Relaxed structures: Fm-3m Pt(111) on Pnma SrCaSn(100)

15 cells of Pt(111) on 2 of SrCaSn(100), with [31-4] along [001]; the film is strained by +3.0% and −4.7% in the plane and +1.1% along its normal. The learned potential PET-MAD placed the film on the substrate, for up to three pairs of terminations. DFT then relaxed up to 6 Å on each side of the interface, with the rest of the substrate held and the rest of the film rigid, and the same atoms of each slab alone.

The interface (Ca24Pt90Sn24Sr24), relaxed in r2SCAN+rVV10:
162
Lattice="0 9.6068 0 -10.2823 0 0 0 0 51.84" pbc="T T F"
Sr -8.998 7.885 6.8
Sr -3.857 7.885 6.8
Ca -9.001 3.959 7.434
Ca -3.86 3.959 7.434
Sn -6.426 5.95 8.054
Sn -1.285 5.95 8.054
Sn -8.998 1.097 8.645
Sn -3.856 1.097 8.645
Ca -6.425 9.056 9.29
Ca -1.284 9.056 9.29
Sr -6.425 3.086 10.26
Sr -1.284 3.086 10.26
Sr -8.994 6.578 10.69
Sr -3.853 6.578 10.69
Ca -8.998 0.694 11.8
Ca -3.857 0.694 11.8
Sn -6.426 8.554 12.501
Sn -1.285 8.554 12.501
Sn -8.997 3.751 12.734
Sn -3.856 3.751 12.734
Ca -6.426 5.484 13.467
Ca -1.285 5.484 13.467
Sr -6.426 1.752 14.54
Sr -1.285 1.752 14.54
Sr -8.997 7.855 14.903
Sr -3.856 7.855 14.903
Ca -8.997 4.123 15.976
Ca -3.856 4.123 15.976
Sn -6.426 5.856 16.709
Sn -1.285 5.856 16.709
Sn -8.997 1.053 16.943
Sn -3.856 1.053 16.943
Ca -6.426 8.927 17.676
Ca -1.285 8.927 17.676
Sr -6.426 3.052 18.748
Sr -1.285 3.052 18.748
Sr -8.997 6.555 19.112
Sr -3.856 6.555 19.112
Ca -8.997 0.68 20.185
Ca -3.856 0.68 20.185
Sn -6.426 8.554 20.918
Sn -1.285 8.554 20.918
Sn -8.997 3.751 21.151
Sn -3.856 3.751 21.151
Ca -6.426 5.484 21.884
Ca -1.285 5.484 21.884
Sr -6.426 1.752 22.957
Sr -1.285 1.752 22.957
Sr -8.997 7.855 23.321
Sr -3.856 7.855 23.321
Ca -8.997 4.123 24.394
Ca -3.856 4.123 24.394
Sn -6.426 5.856 25.126
Sn -1.285 5.856 25.126
Sn -8.997 1.053 25.36
Sn -3.856 1.053 25.36
Ca -6.444 8.886 25.963
Ca -1.271 8.884 25.985
Sr -6.322 2.951 27.143
Sr -1.408 2.953 27.137
Sr -3.861 6.42 27.719
Sr -9 6.48 27.69
Ca -3.857 0.421 28.495
Ca -9.007 0.427 28.721
Sn -6.442 8.388 28.946
Sn -1.284 8.383 28.984
Sn -3.905 3.65 29.947
Sr -6.079 1.232 31.182
Sr -1.63 1.302 31.214
Ca -1.519 6.137 31.21
Ca -6.128 6.2 31.19
Sn -8.816 3.642 31.369
Pt -4.23 3.527 32.672
Pt -6.94 3.992 33.223
Pt -9.354 2.066 33.441
Pt -10.02 4.71 33.437
Pt -3.927 0.944 33.532
Pt -3.099 7.969 33.53
Pt -7.902 6.543 33.58
Pt -0.343 7.289 33.617
Pt -5.86 8.498 33.561
Pt -8.615 9.11 33.599
Pt -1.788 2.85 33.682
Pt -2.428 5.393 33.706
Pt -5.058 5.933 33.69
Pt -1.083 0.202 33.768
Pt -6.668 1.426 33.839
Pt -5.826 4.395 35.789
Pt -8.481 5.066 35.815
Pt -9.783 0.623 35.934
Pt -2.315 1.288 35.938
Pt -5.031 1.913 35.914
Pt -7.824 2.532 35.916
Pt -0.251 3.165 35.863
Pt -3.13 3.825 35.884
Pt -0.895 5.724 35.912
Pt -6.392 6.981 35.912
Pt -9.114 7.647 35.944
Pt -4.335 8.968 35.867
Pt -3.644 6.418 35.97
Pt -1.6 8.292 35.966
Pt -7.069 9.537 35.996
Pt -8.984 3.582 38.147
Pt -5.524 0.385 38.202
Pt -8.276 1.016 38.217
Pt -0.73 1.665 38.186
Pt -3.488 2.311 38.187
Pt -6.234 2.946 38.174
Pt -1.454 4.212 38.161
Pt -4.216 4.858 38.174
Pt -6.939 5.485 38.168
Pt -9.669 6.131 38.172
Pt -2.122 6.776 38.21
Pt -4.866 7.431 38.179
Pt -7.592 8.046 38.205
Pt -0.054 8.705 38.206
Pt -2.804 9.349 38.187
Pt -1.23 0.145 40.444
Pt -3.972 0.785 40.444
Pt -6.714 1.426 40.444
Pt -9.456 2.066 40.444
Pt -1.915 2.707 40.444
Pt -4.657 3.347 40.444
Pt -7.399 3.987 40.444
Pt -10.141 4.628 40.444
Pt -2.601 5.268 40.444
Pt -5.343 5.909 40.444
Pt -8.085 6.549 40.444
Pt -0.544 7.19 40.444
Pt -3.286 7.83 40.444
Pt -6.028 8.471 40.444
Pt -8.77 9.111 40.444
Pt -9.919 0.571 42.715
Pt -2.378 1.212 42.715
Pt -5.12 1.852 42.715
Pt -7.862 2.493 42.715
Pt -0.322 3.133 42.715
Pt -3.064 3.774 42.715
Pt -5.806 4.414 42.715
Pt -8.548 5.055 42.715
Pt -1.008 5.695 42.715
Pt -3.75 6.335 42.715
Pt -6.492 6.976 42.715
Pt -9.233 7.616 42.715
Pt -1.693 8.257 42.715
Pt -4.435 8.897 42.715
Pt -7.177 9.538 42.715
Pt -5.573 0.358 45.028
Pt -8.315 0.998 45.028
Pt -0.775 1.639 45.028
Pt -3.517 2.279 45.028
Pt -6.258 2.919 45.028
Pt -9.001 3.56 45.028
Pt -1.46 4.2 45.028
Pt -4.202 4.841 45.028
Pt -6.944 5.481 45.028
Pt -9.686 6.122 45.028
Pt -2.146 6.762 45.028
Pt -4.888 7.403 45.028
Pt -7.63 8.043 45.028
Pt -0.089 8.684 45.028
Pt -2.831 9.324 45.028

The strained slab of Fm-3m Pt(111) alone (Pt90), relaxed in r2SCAN+rVV10:
90
Lattice="0 9.6068 0 -10.2823 0 0 0 0 25.6" pbc="T T F"
Pt -1.139 0.211 7.124
Pt -3.882 0.852 7.124
Pt -6.624 1.492 7.123
Pt -9.366 2.133 7.124
Pt -1.825 2.773 7.125
Pt -4.567 3.414 7.123
Pt -7.308 4.054 7.123
Pt -10.05 4.695 7.124
Pt -2.511 5.335 7.124
Pt -5.253 5.976 7.123
Pt -7.996 6.616 7.122
Pt -0.455 7.257 7.123
Pt -3.196 7.897 7.124
Pt -5.939 8.537 7.124
Pt -8.68 9.178 7.123
Pt -9.856 0.625 9.417
Pt -2.316 1.265 9.417
Pt -5.058 1.906 9.417
Pt -7.799 2.547 9.417
Pt -0.259 3.187 9.418
Pt -3.001 3.827 9.417
Pt -5.743 4.468 9.417
Pt -8.485 5.108 9.417
Pt -0.945 5.748 9.417
Pt -3.688 6.389 9.417
Pt -6.431 7.029 9.417
Pt -9.172 7.67 9.416
Pt -1.632 8.31 9.417
Pt -4.374 8.95 9.417
Pt -7.115 9.592 9.417
Pt -5.541 0.393 11.677
Pt -8.282 1.033 11.677
Pt -0.742 1.674 11.677
Pt -3.483 2.314 11.677
Pt -6.225 2.954 11.677
Pt -8.967 3.595 11.677
Pt -1.427 4.235 11.677
Pt -4.169 4.876 11.677
Pt -6.911 5.516 11.677
Pt -9.654 6.157 11.677
Pt -2.114 6.797 11.677
Pt -4.856 7.438 11.677
Pt -7.598 8.078 11.677
Pt -0.057 8.718 11.677
Pt -2.799 9.359 11.677
Pt -1.219 0.162 13.934
Pt -3.961 0.802 13.934
Pt -6.703 1.443 13.934
Pt -9.444 2.083 13.934
Pt -1.904 2.723 13.934
Pt -4.646 3.364 13.934
Pt -7.388 4.004 13.934
Pt -10.13 4.645 13.934
Pt -2.59 5.285 13.934
Pt -5.332 5.926 13.934
Pt -8.073 6.566 13.934
Pt -0.533 7.207 13.934
Pt -3.275 7.847 13.934
Pt -6.017 8.488 13.934
Pt -8.759 9.128 13.934
Pt -9.908 0.588 16.205
Pt -2.367 1.229 16.205
Pt -5.109 1.869 16.205
Pt -7.851 2.51 16.205
Pt -0.311 3.15 16.205
Pt -3.053 3.791 16.205
Pt -5.795 4.431 16.205
Pt -8.537 5.071 16.205
Pt -0.996 5.712 16.205
Pt -3.738 6.352 16.205
Pt -6.48 6.993 16.205
Pt -9.222 7.633 16.205
Pt -1.682 8.274 16.205
Pt -4.424 8.914 16.205
Pt -7.166 9.555 16.205
Pt -5.562 0.374 18.517
Pt -8.304 1.015 18.517
Pt -0.763 1.655 18.517
Pt -3.505 2.296 18.517
Pt -6.247 2.936 18.517
Pt -8.989 3.577 18.517
Pt -1.449 4.217 18.517
Pt -4.191 4.858 18.517
Pt -6.933 5.498 18.517
Pt -9.675 6.138 18.517
Pt -2.134 6.779 18.517
Pt -4.876 7.419 18.517
Pt -7.618 8.06 18.517
Pt -0.078 8.7 18.517
Pt -2.82 9.341 18.517
